Relaxed structures from a DFT study of these cases:
- tetrakis(ethylmethylamido)hafnium adsorbed on a full inhibitor layer of acetylacetone (enol) (bound by Hacac → C5H7O2* + ½ H2; 2.7 per nm²) on bare Cu(111)
- the reaction [C5H7O2]* + Hf(NEtMe)4 → NEtMe* + [C5H7O2]Hf(NEtMe)3* (Hf(NEtMe)4 = tetrakis(ethylmethylamido)hafnium) at a full inhibitor layer of acetylacetone (enol) (bound by Hacac → C5H7O2* + ½ H2; 2.7 per nm²) on bare Cu(111)
- the reaction Hf(NEtMe)4 → Hf(NEtMe)3* + NEtMe* (Hf(NEtMe)4 = tetrakis(ethylmethylamido)hafnium) at a full inhibitor layer of acetylacetone (enol) (bound by Hacac → C5H7O2* + ½ H2; 2.7 per nm²) on bare Cu(111)
- the reaction Hf(NEtMe)4 → C12H31HfN4* + H* (by C-H scission; Hf(NEtMe)4 = tetrakis(ethylmethylamido)hafnium) at a full inhibitor layer of acetylacetone (enol) (bound by Hacac → C5H7O2* + ½ H2; 2.7 per nm²) on bare Cu(111)
- tetrakis(ethylmethylamido)hafnium adsorbed on a full inhibitor layer of acetylacetone (enol) (bound by Hacac → C5H7O2* + ½ H2; 2.7 per nm²), less one molecule per cell, on bare Cu(111)
- the reaction [C5H7O2]* + Hf(NEtMe)4 → NEtMe* + [C5H7O2]Hf(NEtMe)3* (Hf(NEtMe)4 = tetrakis(ethylmethylamido)hafnium) at a full inhibitor layer of acetylacetone (enol) (bound by Hacac → C5H7O2* + ½ H2; 2.7 per nm²), less one molecule per cell, on bare Cu(111)
- the reaction Hf(NEtMe)4 → C12H31HfN4* + H* (by C-H scission; Hf(NEtMe)4 = tetrakis(ethylmethylamido)hafnium) at a full inhibitor layer of acetylacetone (enol) (bound by Hacac → C5H7O2* + ½ H2; 2.7 per nm²), less one molecule per cell, on bare Cu(111)
- the reaction Hf(NEtMe)4 → Hf(NEtMe)3* + NEtMe* (Hf(NEtMe)4 = tetrakis(ethylmethylamido)hafnium) at a full inhibitor layer of acetylacetone (enol) (bound by Hacac → C5H7O2* + ½ H2; 2.7 per nm²), less one molecule per cell, on bare Cu(111)

They can include metastable forms and reference structures, such as a clean host or a free molecule. Learned potentials proposed many of the starting structures, and made any amorphous part.

A slab (C32Cu108H60HfN4O8), relaxed in r2SCAN+rVV10 with the first 54 atoms held:
213
Lattice="13.0813 0 0 -6.5407 11.3288 0 0 0 30" pbc="T T F"
Cu 2.907 0 6
Cu 7.267 0 6
Cu 11.628 0 6
Cu 0.727 1.259 6
Cu 5.087 1.259 6
Cu 9.448 1.259 6
Cu -1.454 2.518 6
Cu 2.907 2.518 6
Cu 7.267 2.518 6
Cu 0.727 3.776 6
Cu 5.087 3.776 6
Cu 9.448 3.776 6
Cu -1.454 5.035 6
Cu 2.907 5.035 6
Cu 7.267 5.035 6
Cu -3.634 6.294 6
Cu 0.727 6.294 6
Cu 5.087 6.294 6
Cu -1.454 7.553 6
Cu 2.907 7.553 6
Cu 7.267 7.553 6
Cu -3.634 8.811 6
Cu 0.727 8.811 6
Cu 5.087 8.811 6
Cu -5.814 10.07 6
Cu -1.453 10.07 6
Cu 2.907 10.07 6
Cu 1.454 0 8.056
Cu 5.814 0 8.056
Cu 10.174 0 8.056
Cu -0.727 1.259 8.056
Cu 3.634 1.259 8.056
Cu 7.994 1.259 8.056
Cu 1.454 2.518 8.056
Cu 5.814 2.518 8.056
Cu 10.174 2.518 8.056
Cu -0.727 3.776 8.056
Cu 3.634 3.776 8.056
Cu 7.994 3.776 8.056
Cu -2.907 5.035 8.056
Cu 1.454 5.035 8.056
Cu 5.814 5.035 8.056
Cu -0.727 6.294 8.056
Cu 3.634 6.294 8.056
Cu 7.994 6.294 8.056
Cu -2.907 7.553 8.056
Cu 1.454 7.553 8.056
Cu 5.814 7.553 8.056
Cu -5.087 8.811 8.056
Cu -0.727 8.811 8.056
Cu 3.634 8.811 8.056
Cu -2.907 10.07 8.056
Cu 1.454 10.07 8.056
Cu 5.814 10.07 8.056
Cu 2.171 1.245 10.086
Cu 6.532 1.247 10.065
Cu 10.902 1.237 10.138
Cu -0.014 2.496 10.117
Cu 4.352 2.511 10.079
Cu 8.724 2.507 10.085
Cu 2.168 3.768 10.071
Cu 6.532 3.768 10.078
Cu 10.89 3.768 10.128
Cu -0.042 5.02 10.106
Cu 4.358 5.017 10.088
Cu 8.717 5.033 10.122
Cu -2.187 6.272 10.143
Cu 2.175 6.277 10.079
Cu 6.531 6.282 10.07
Cu 4.352 7.539 10.077
Cu 8.723 7.543 10.081
Cu -0.006 7.552 10.114
Cu -2.182 8.804 10.106
Cu 2.186 8.793 10.107
Cu 6.542 8.816 10.092
Cu -0.01 10.046 10.11
Cu -4.371 10.071 10.114
Cu 4.349 10.074 10.149
Cu -2.19 11.304 10.13
Cu 2.184 11.307 10.122
Cu 6.521 11.32 10.133
Cu 2.941 0.029 12.147
Cu 7.233 0.044 12.075
Cu 9.389 1.211 12.126
Cu 0.728 1.303 12.136
Cu 5.078 1.292 12.108
Cu -1.393 2.503 12.143
Cu 2.927 2.537 12.097
Cu 7.211 2.521 12.088
Cu 0.756 3.771 12.102
Cu 9.368 3.813 12.126
Cu 2.914 5.001 12.113
Cu 7.224 5.023 12.134
Cu 5.091 6.243 12.118
Cu 0.757 6.25 12.085
Cu -1.378 7.528 12.125
Cu 2.952 7.456 12.124
Cu 7.221 7.51 12.093
Cu 5.083 8.737 12.094
Cu -3.676 8.824 12.081
Cu 0.74 8.786 12.139
Cu 5.08 3.773 12.151
Cu 9.381 6.274 12.158
Cu 2.892 10.031 12.192
Cu 7.225 9.977 12.151
Cu -1.462 10.082 12.181
Cu -1.444 5.004 12.253
Cu 5.095 11.27 12.251
O 10.129 2.481 13.573
O -2.822 7.707 13.609
O -5.074 11.282 13.635
O 1.799 9.232 13.891
O -1.063 10.013 14.112
O -1.551 4.934 14.266
O 5.093 11.07 14.263
H 4.168 8.701 14.449
H 5.644 3.841 14.582
H 0.146 7.427 14.57
C 2.141 8.197 14.598
H 1.746 2.631 14.692
H 2.534 4.21 14.717
H 3.616 0.361 14.824
H 7.943 1.648 14.835
H 8.031 7.331 14.849
C 3.491 7.937 14.82
H 9.235 0.461 14.896
C 9.876 2.482 14.853
H 0.79 4.086 14.925
C -3.031 7.885 14.884
C -5.022 11.292 14.935
H 6.007 6.188 14.991
C 1.75 3.618 15.198
C 1.047 7.366 15.184
C 8.918 1.429 15.293
H 9.104 6.023 15.284
H 1.363 6.332 15.302
C -1.301 9.661 15.292
H 5.899 2.301 15.428
H 4.297 3.022 15.381
C -1.862 4.534 15.417
C 8.922 7.091 15.437
H 5.965 7.919 15.363
C 5.609 10.908 15.402
C 5.366 3.265 15.499
C 2.815 0.355 15.566
C 4.088 6.882 15.559
C 10.415 3.403 15.729
C 5.581 6.943 15.662
C -2.283 8.72 15.689
C -6.102 10.984 15.741
H 2.734 1.355 16.008
H 7.387 4.823 15.964
H 0.522 10.453 16.036
O 3.463 5.928 16.092
H 0.804 7.749 16.182
H 3.731 10.26 16.235
H 8.799 1.378 16.374
H -1.602 6.4 16.421
C -0.517 10.368 16.361
H -3.475 11.005 16.381
H 5.636 0.058 16.47
H 8.729 7.291 16.49
N 1.949 3.551 16.627
H -0.258 5.294 16.599
C -1.35 5.351 16.575
C 4.671 10.694 16.567
H -0.097 3.123 16.738
N 5.634 3.978 16.717
H 5.9 6.697 16.673
H 7.611 3.307 16.791
H 10.17 3.265 16.775
C 7.04 4.248 16.844
H -2.494 8.671 16.751
H -5.885 10.924 16.801
H 11.003 0.335 17.03
H 0.903 1.825 17.292
C 0.822 2.923 17.304
H -0.573 9.872 17.33
H 5.121 10.058 17.33
H -1.735 5.009 17.535
Hf 3.73 4.143 17.566
H 2.043 6.548 17.844
H 6.53 1.714 17.923
H 8.457 5.361 18.027
C 7.437 4.979 18.116
H 4.046 7.996 18.051
H 6.772 5.821 18.325
H 2.326 1.206 18.457
H 2.598 8.832 18.633
H 3.829 0.319 18.676
N 4.001 2.437 18.729
C 0.638 3.396 18.738
H 0.465 4.474 18.771
C 2.531 6.665 18.815
C 3.278 7.996 18.827
C 3.275 1.219 18.99
C 6.333 1.521 18.979
H 7.412 4.319 18.984
H 6.039 0.477 19.092
N 3.384 5.508 19.068
H -0.216 2.892 19.198
H 1.519 3.188 19.35
H 5.648 3.49 19.448
H 7.261 1.665 19.54
C 5.246 2.472 19.478
H 1.724 6.692 19.567
H 3.766 8.177 19.787
H 3.058 1.095 20.064
H 5.046 2.267 20.544
C 3.612 5.342 20.49
H 4.222 4.464 20.694
H 4.123 6.207 20.936
H 2.661 5.217 21.033

A slab (C32Cu108H60HfN4O8), relaxed in r2SCAN+rVV10 with the first 54 atoms held:
213
Lattice="13.0813 0 0 -6.5407 11.3288 0 0 0 30" pbc="T T F"
Cu 2.907 0 6
Cu 7.267 0 6
Cu 11.628 0 6
Cu 0.727 1.259 6
Cu 5.087 1.259 6
Cu 9.448 1.259 6
Cu -1.454 2.518 6
Cu 2.907 2.518 6
Cu 7.267 2.518 6
Cu 0.727 3.776 6
Cu 5.087 3.776 6
Cu 9.448 3.776 6
Cu -1.454 5.035 6
Cu 2.907 5.035 6
Cu 7.267 5.035 6
Cu -3.634 6.294 6
Cu 0.727 6.294 6
Cu 5.087 6.294 6
Cu -1.454 7.553 6
Cu 2.907 7.553 6
Cu 7.267 7.553 6
Cu -3.634 8.811 6
Cu 0.727 8.811 6
Cu 5.087 8.811 6
Cu -5.814 10.07 6
Cu -1.453 10.07 6
Cu 2.907 10.07 6
Cu 1.454 0 8.056
Cu 5.814 0 8.056
Cu 10.174 0 8.056
Cu -0.727 1.259 8.056
Cu 3.634 1.259 8.056
Cu 7.994 1.259 8.056
Cu 1.454 2.518 8.056
Cu 5.814 2.518 8.056
Cu 10.174 2.518 8.056
Cu -0.727 3.776 8.056
Cu 3.634 3.776 8.056
Cu 7.994 3.776 8.056
Cu -2.907 5.035 8.056
Cu 1.454 5.035 8.056
Cu 5.814 5.035 8.056
Cu -0.727 6.294 8.056
Cu 3.634 6.294 8.056
Cu 7.994 6.294 8.056
Cu -2.907 7.553 8.056
Cu 1.454 7.553 8.056
Cu 5.814 7.553 8.056
Cu -5.087 8.811 8.056
Cu -0.727 8.811 8.056
Cu 3.634 8.811 8.056
Cu -2.907 10.07 8.056
Cu 1.454 10.07 8.056
Cu 5.814 10.07 8.056
Cu 2.171 1.242 10.088
Cu 6.53 1.246 10.063
Cu 10.902 1.237 10.137
Cu -0.014 2.495 10.119
Cu 4.35 2.509 10.078
Cu 8.723 2.507 10.082
Cu 2.167 3.767 10.071
Cu 6.531 3.768 10.075
Cu 10.89 3.766 10.127
Cu -0.042 5.018 10.107
Cu 4.356 5.02 10.087
Cu 8.716 5.033 10.122
Cu -2.188 6.27 10.144
Cu 2.175 6.278 10.082
Cu 6.529 6.283 10.071
Cu 4.35 7.54 10.079
Cu 8.722 7.542 10.084
Cu -0.01 7.55 10.115
Cu -2.185 8.801 10.11
Cu 2.185 8.791 10.106
Cu 6.542 8.816 10.094
Cu -0.014 10.045 10.109
Cu -4.37 10.069 10.117
Cu 4.349 10.073 10.148
Cu -2.191 11.301 10.132
Cu 2.182 11.307 10.117
Cu 6.522 11.319 10.134
Cu 7.227 0.042 12.071
Cu 9.385 1.21 12.119
Cu 0.73 1.302 12.142
Cu 5.076 1.287 12.107
Cu -1.393 2.501 12.143
Cu 2.925 2.535 12.099
Cu 7.209 2.518 12.082
Cu 0.758 3.769 12.108
Cu 5.077 3.772 12.133
Cu 9.365 3.81 12.125
Cu 2.912 4.998 12.114
Cu 7.221 5.022 12.131
Cu 5.091 6.243 12.123
Cu 0.756 6.251 12.085
Cu -1.385 7.525 12.13
Cu 2.955 7.454 12.131
Cu 7.219 7.51 12.098
Cu 5.085 8.739 12.095
Cu -3.676 8.82 12.091
Cu 0.735 8.788 12.133
Cu 2.94 0.025 12.152
Cu -1.442 4.999 12.249
Cu 9.378 6.269 12.162
Cu 2.893 10.037 12.181
Cu 7.228 9.979 12.155
Cu -1.463 10.076 12.19
Cu 5.097 11.271 12.247
O 10.123 2.469 13.562
O -2.856 7.647 13.62
O -5.063 11.295 13.645
O 1.823 9.266 13.875
O -1.126 9.946 14.132
O -1.55 4.902 14.258
O 5.104 11.093 14.259
H 4.215 8.736 14.433
H 5.811 3.85 14.517
C 2.177 8.209 14.542
H 0.13 7.627 14.674
H 3.636 0.3 14.831
H 9.174 0.455 14.845
C 9.887 2.453 14.845
H 1.874 2.635 14.801
H 2.25 4.351 14.82
C 3.534 7.954 14.755
H 7.923 1.689 14.877
H 4.169 3.343 14.941
H 1.285 6.294 14.932
C -3.034 7.767 14.905
C -5.012 11.297 14.946
H 0.592 3.802 15.046
H 8.035 7.185 14.95
C 1.09 7.351 15.107
H 5.522 2.229 15.162
H 9.143 5.862 15.219
C 8.908 1.42 15.284
C 5.211 3.286 15.272
C 1.638 3.59 15.309
C -1.336 9.575 15.312
C -1.817 4.478 15.412
H 6.021 7.837 15.382
C 5.614 10.927 15.4
C 4.084 6.901 15.53
C 8.962 6.913 15.464
C 2.84 0.316 15.577
H 6.037 6.052 15.557
C 10.459 3.347 15.726
C -2.292 8.608 15.714
C -6.099 11.01 15.748
C 5.543 6.981 15.856
H 2.796 1.318 16.018
O 3.407 5.94 15.98
H 0.541 10.187 16.078
H 7.436 4.026 16.245
H 1.052 7.477 16.195
H 3.7 10.354 16.205
H 8.83 1.34 16.367
H -1.341 6.327 16.364
C -0.511 10.259 16.368
H -3.47 10.954 16.387
H -0.76 11.325 16.385
H 8.833 7.031 16.539
N 5.391 3.789 16.606
C -1.254 5.26 16.567
C 4.672 10.687 16.558
N 1.861 3.582 16.742
H -0.185 5.037 16.663
H 10.234 3.198 16.775
H -2.469 8.522 16.78
H -5.891 10.95 16.81
H -0.042 2.715 16.857
H 5.645 7.053 16.945
C 6.761 3.628 17.028
H 11.086 0.294 17.113
H 7.01 2.553 17.101
H 5.083 9.952 17.253
C 0.889 2.749 17.444
H -0.653 9.842 17.364
H 1.223 1.703 17.508
H -1.739 5.014 17.511
Hf 3.64 4.341 17.573
H 2.954 8.288 17.551
H 4.746 1.612 17.723
H 1.577 6.271 18.153
C 7.076 4.3 18.349
H 6.877 5.374 18.298
C 2.477 8.187 18.528
H 1.52 8.714 18.499
H 8.129 4.166 18.607
H 2.664 0.566 18.739
C 4.54 1.654 18.798
H 0.194 4.258 18.84
H -2.439 10.858 18.804
C 0.576 3.235 18.851
N 3.486 5.916 18.896
C 2.271 6.713 18.88
N 3.966 2.956 19.1
C 3.661 0.459 19.175
H 6.468 3.878 19.152
H 5.516 1.538 19.307
H -0.174 2.592 19.318
H 3.105 8.689 19.267
H 1.47 3.214 19.474
H 4.913 7.29 19.691
C 4.413 6.337 19.922
H 1.769 6.65 19.862
H 5.193 5.587 20.06
H 3.548 0.357 20.255
C 3.775 3.119 20.525
H 3.381 4.112 20.741
H 3.909 6.471 20.893
H 3.07 2.391 20.951
H 4.723 2.996 21.079

A slab (C20Cu108H28O8), relaxed in r2SCAN+rVV10 with the first 54 atoms held:
164
Lattice="13.0813 0 0 -6.5407 11.3288 0 0 0 25" pbc="T T F"
Cu 2.907 0 6
Cu 7.267 0 6
Cu 11.628 0 6
Cu 0.727 1.259 6
Cu 5.087 1.259 6
Cu 9.448 1.259 6
Cu -1.454 2.518 6
Cu 2.907 2.518 6
Cu 7.267 2.518 6
Cu 0.727 3.776 6
Cu 5.087 3.776 6
Cu 9.448 3.776 6
Cu -1.454 5.035 6
Cu 2.907 5.035 6
Cu 7.267 5.035 6
Cu -3.634 6.294 6
Cu 0.727 6.294 6
Cu 5.087 6.294 6
Cu -1.454 7.553 6
Cu 2.907 7.553 6
Cu 7.267 7.553 6
Cu -3.634 8.811 6
Cu 0.727 8.811 6
Cu 5.087 8.811 6
Cu -5.814 10.07 6
Cu -1.453 10.07 6
Cu 2.907 10.07 6
Cu 1.454 0 8.056
Cu 5.814 0 8.056
Cu 10.174 0 8.056
Cu -0.727 1.259 8.056
Cu 3.634 1.259 8.056
Cu 7.994 1.259 8.056
Cu 1.454 2.518 8.056
Cu 5.814 2.518 8.056
Cu 10.174 2.518 8.056
Cu -0.727 3.776 8.056
Cu 3.634 3.776 8.056
Cu 7.994 3.776 8.056
Cu -2.907 5.035 8.056
Cu 1.454 5.035 8.056
Cu 5.814 5.035 8.056
Cu -0.727 6.294 8.056
Cu 3.634 6.294 8.056
Cu 7.994 6.294 8.056
Cu -2.907 7.553 8.056
Cu 1.454 7.553 8.056
Cu 5.814 7.553 8.056
Cu -5.087 8.811 8.056
Cu -0.727 8.811 8.056
Cu 3.634 8.811 8.056
Cu -2.907 10.07 8.056
Cu 1.454 10.07 8.056
Cu 5.814 10.07 8.056
Cu 2.175 1.245 10.079
Cu 6.53 1.249 10.065
Cu 10.898 1.239 10.133
Cu -0.016 2.502 10.114
Cu 4.351 2.507 10.074
Cu 8.719 2.509 10.082
Cu 2.168 3.771 10.071
Cu 6.531 3.768 10.073
Cu 10.89 3.768 10.123
Cu -0.033 5.022 10.101
Cu 4.354 5.016 10.086
Cu 8.719 5.035 10.121
Cu -2.183 6.271 10.145
Cu 2.187 6.286 10.106
Cu 6.532 6.284 10.064
Cu -4.353 7.541 10.086
Cu 4.341 7.536 10.087
Cu -0.007 7.553 10.116
Cu -2.185 8.803 10.115
Cu 2.19 8.784 10.125
Cu 6.54 8.815 10.091
Cu -0.018 10.049 10.111
Cu -4.368 10.066 10.121
Cu 4.343 10.071 10.139
Cu -2.191 11.305 10.133
Cu 2.179 11.308 10.115
Cu 6.524 11.317 10.122
Cu 2.928 0.027 12.146
Cu 7.215 0.047 12.073
Cu 9.375 1.221 12.12
Cu 0.728 1.305 12.11
Cu 5.075 1.292 12.112
Cu -1.395 2.499 12.139
Cu 2.93 2.537 12.094
Cu 7.206 2.523 12.094
Cu 0.771 3.77 12.11
Cu 5.081 3.764 12.139
Cu 9.373 3.805 12.122
Cu 2.915 4.985 12.13
Cu 7.228 5.014 12.125
Cu 5.105 6.229 12.098
Cu 0.754 6.264 12.083
Cu -1.389 7.529 12.135
Cu 7.228 7.507 12.086
Cu 5.088 8.739 12.079
Cu -3.675 8.814 12.104
Cu 0.722 8.81 12.133
Cu -1.436 4.997 12.231
Cu 9.39 6.257 12.169
Cu 2.97 7.45 12.224
Cu 7.229 9.975 12.157
Cu -1.471 10.077 12.202
Cu 2.883 10.059 12.18
Cu 5.094 11.281 12.209
O 1.422 0.038 13.631
O 10.142 2.454 13.579
O -2.881 7.581 13.649
O 1.823 9.399 13.895
O -1.225 4.695 14.226
O -1.405 10.042 14.18
O 5.093 10.936 14.197
H 4.2 8.57 14.308
C 2.119 8.251 14.436
C 3.447 7.801 14.477
H 1.006 6.442 14.728
H 0.046 7.944 14.824
C 1.386 0.439 14.872
H 7.909 1.967 14.934
H 2.641 2.139 14.901
C 9.959 2.459 14.869
C -3.073 7.661 14.934
H 3.505 0.615 15.002
H 8.972 0.573 14.954
H 5.758 5.572 14.994
H 8.116 6.731 14.99
H 5.933 7.341 15.076
C 1 7.48 15.062
C 3.884 6.588 15.163
H 9.452 5.632 15.25
C 2.613 1.138 15.355
C 8.851 1.586 15.352
C -1.396 4.21 15.373
C -1.635 9.679 15.36
C 5.556 11.078 15.357
O 3.138 5.68 15.52
C 5.368 6.487 15.451
C 9.084 6.633 15.494
C 0.297 0.252 15.699
C 10.727 3.22 15.727
C -2.48 8.61 15.751
H 1.144 7.44 16.147
H 3.707 10.316 16.134
H 0.507 4.705 16.193
H 5.497 0.195 16.267
H 0.159 10.249 16.315
H 2.634 1.252 16.438
H 8.777 1.56 16.438
C -0.91 10.453 16.431
C -0.545 4.779 16.477
H 5.505 6.397 16.532
C 4.659 10.688 16.508
H -0.769 5.844 16.585
H 8.946 6.727 16.57
H 0.444 0.496 16.745
H 10.574 3.057 16.786
H -2.667 8.508 16.812
H 5.14 9.915 17.112
H 11.028 0.218 17.161
H -0.704 4.276 17.429
H -1.221 10.187 17.44

A slab (C32Cu108H60HfN4O8), relaxed in r2SCAN+rVV10 with the first 54 atoms held:
213
Lattice="13.0813 0 0 -6.5407 11.3288 0 0 0 30" pbc="T T F"
Cu 2.907 0 6
Cu 7.267 0 6
Cu 11.628 0 6
Cu 0.727 1.259 6
Cu 5.087 1.259 6
Cu 9.448 1.259 6
Cu -1.454 2.518 6
Cu 2.907 2.518 6
Cu 7.267 2.518 6
Cu 0.727 3.776 6
Cu 5.087 3.776 6
Cu 9.448 3.776 6
Cu -1.454 5.035 6
Cu 2.907 5.035 6
Cu 7.267 5.035 6
Cu -3.634 6.294 6
Cu 0.727 6.294 6
Cu 5.087 6.294 6
Cu -1.454 7.553 6
Cu 2.907 7.553 6
Cu 7.267 7.553 6
Cu -3.634 8.811 6
Cu 0.727 8.811 6
Cu 5.087 8.811 6
Cu -5.814 10.07 6
Cu -1.453 10.07 6
Cu 2.907 10.07 6
Cu 1.454 0 8.056
Cu 5.814 0 8.056
Cu 10.174 0 8.056
Cu -0.727 1.259 8.056
Cu 3.634 1.259 8.056
Cu 7.994 1.259 8.056
Cu 1.454 2.518 8.056
Cu 5.814 2.518 8.056
Cu 10.174 2.518 8.056
Cu -0.727 3.776 8.056
Cu 3.634 3.776 8.056
Cu 7.994 3.776 8.056
Cu -2.907 5.035 8.056
Cu 1.454 5.035 8.056
Cu 5.814 5.035 8.056
Cu -0.727 6.294 8.056
Cu 3.634 6.294 8.056
Cu 7.994 6.294 8.056
Cu -2.907 7.553 8.056
Cu 1.454 7.553 8.056
Cu 5.814 7.553 8.056
Cu -5.087 8.811 8.056
Cu -0.727 8.811 8.056
Cu 3.634 8.811 8.056
Cu -2.907 10.07 8.056
Cu 1.454 10.07 8.056
Cu 5.814 10.07 8.056
Cu 4.356 5.021 10.042
Cu 2.173 1.218 10.125
Cu 6.53 1.235 10.071
Cu 10.902 1.247 10.104
Cu -0.002 2.512 10.111
Cu 4.356 2.516 10.077
Cu 8.719 2.517 10.107
Cu 2.159 3.768 10.11
Cu 6.526 3.758 10.078
Cu 10.884 3.759 10.134
Cu -0.009 5.012 10.108
Cu 8.722 5.011 10.099
Cu -2.181 6.287 10.084
Cu 2.193 6.286 10.111
Cu 6.524 6.292 10.102
Cu 4.332 7.53 10.121
Cu 8.715 7.54 10.101
Cu -0.008 7.563 10.13
Cu -2.189 8.79 10.119
Cu 2.167 8.785 10.141
Cu 6.54 8.794 10.086
Cu 0.004 10.05 10.107
Cu -4.364 10.064 10.116
Cu 4.36 10.071 10.093
Cu -2.207 11.313 10.114
Cu 2.169 11.311 10.078
Cu 6.525 11.319 10.109
Cu 7.258 0.02 12.108
Cu 0.771 1.24 12.116
Cu 9.41 1.226 12.105
Cu 5.091 1.252 12.1
Cu 2.921 2.479 12.076
Cu 7.223 2.488 12.108
Cu 11.591 2.519 12.123
Cu 5.08 3.766 12.132
Cu -1.457 5.015 12.107
Cu 2.938 5.003 12.12
Cu 7.245 4.987 12.079
Cu 9.407 6.242 12.079
Cu 0.737 6.285 12.062
Cu 7.216 7.475 12.14
Cu -3.6 8.805 12.113
Cu 5.063 8.794 12.089
Cu -1.463 10.079 12.109
Cu 2.921 10.086 12.103
Cu 7.229 10.065 12.091
Cu 9.413 3.718 12.227
Cu 0.746 3.768 12.199
Cu 5.076 6.264 12.156
Cu 2.894 7.548 12.245
Cu -1.443 7.555 12.166
Cu 0.73 8.824 12.24
Cu 5.055 11.282 12.185
Cu -3.619 11.303 12.311
H 4.371 5.034 13.106
O -0.592 1.326 13.737
O 8.068 8.556 13.684
O -2.156 6.311 13.768
O 0.507 9.531 14.137
O 0.626 3.952 14.188
O 9.372 3.956 14.239
O 2.474 7.413 14.237
H 3.908 3.52 14.481
O -3.759 11.019 14.461
H 4.865 2.078 14.627
H 8.481 6.106 14.81
H 5.073 8.089 14.836
H 7.683 0.736 14.9
H 6.229 4.357 14.865
C 8.329 8.221 14.904
H 6.564 10.393 14.939
C -0.213 1.163 14.96
C -1.781 6.086 14.982
H 6.847 6.711 14.963
H 3.165 2.054 15.149
C 4.078 2.647 15.141
H 0.098 7.078 15.069
C 2.983 8.177 15.112
C 1.231 9.968 15.08
H 6.92 2.794 15.286
C 0.771 3.45 15.328
C 10.116 3.896 15.257
C 7.87 6.864 15.316
H 10.239 1.785 15.377
H -1.282 8.107 15.373
H 4.964 10.926 15.415
C -3.662 10.385 15.538
C 6.031 11.143 15.534
C -0.875 7.113 15.576
C 4.354 7.805 15.618
C 2.388 9.356 15.592
C 0.83 11.31 15.636
H 6.284 0.037 15.704
C 0.416 2.14 15.726
C 6.629 3.764 15.697
C -2.129 4.94 15.699
H 4.426 6.72 15.731
C -4.089 9.056 15.788
H 2.254 4.859 15.942
C 10.042 2.619 16.058
H 7.516 4.263 16.079
H 4.384 0.292 16.445
H 9.023 2.475 16.427
C 1.374 4.369 16.367
H 7.921 6.71 16.394
H 2.908 9.886 16.382
C 4.482 3.089 16.473
H 4.632 8.314 16.543
H 7.832 0.208 16.598
H 0.661 5.164 16.59
H -0.733 6.979 16.649
H 6.324 11.046 16.58
H -1.648 4.807 16.661
C -3.082 11.124 16.732
H 0.636 1.871 16.752
N 5.643 3.614 16.769
H -3.916 8.666 16.784
H 10.749 2.587 16.888
H 2.752 0.575 17.036
H 3.771 3.021 17.295
H 1.628 3.854 17.295
H -2.894 10.467 17.581
H 9.177 5.435 17.681
H 3.074 5.685 18.19
H 4.754 6.164 18.166
H 8.698 3.9 18.372
H 9.007 1.301 18.528
H 8.014 7.495 18.472
C 8.813 4.973 18.61
H 6.009 0.477 18.787
Hf 6.106 4.068 18.833
C 3.934 5.875 18.849
H 4.76 1.685 19.035
N 7.501 5.508 18.967
H 3.451 7.953 19.168
C 7.503 6.925 19.26
H 6.48 7.298 19.326
H 1.62 11.275 19.281
H -2.293 4.588 19.395
C 8.714 0.863 19.485
C 5.68 1.27 19.468
N 4.321 4.645 19.539
N 6.68 2.315 19.646
C 9.88 5.119 19.689
H 2.354 3.935 19.817
H -2.937 6.167 19.836
C 3.623 7.054 19.762
H 9.623 0.588 20.025
H 8 7.154 20.21
C 7.891 1.853 20.303
H 2.722 6.868 20.348
H 5.403 0.811 20.427
C 3.29 4.08 20.377
H 8.505 2.727 20.535
H 4.446 7.24 20.455
H 9.536 4.719 20.645
H 3.61 3.11 20.762
H 3.059 4.715 21.24
H 7.627 1.395 21.269
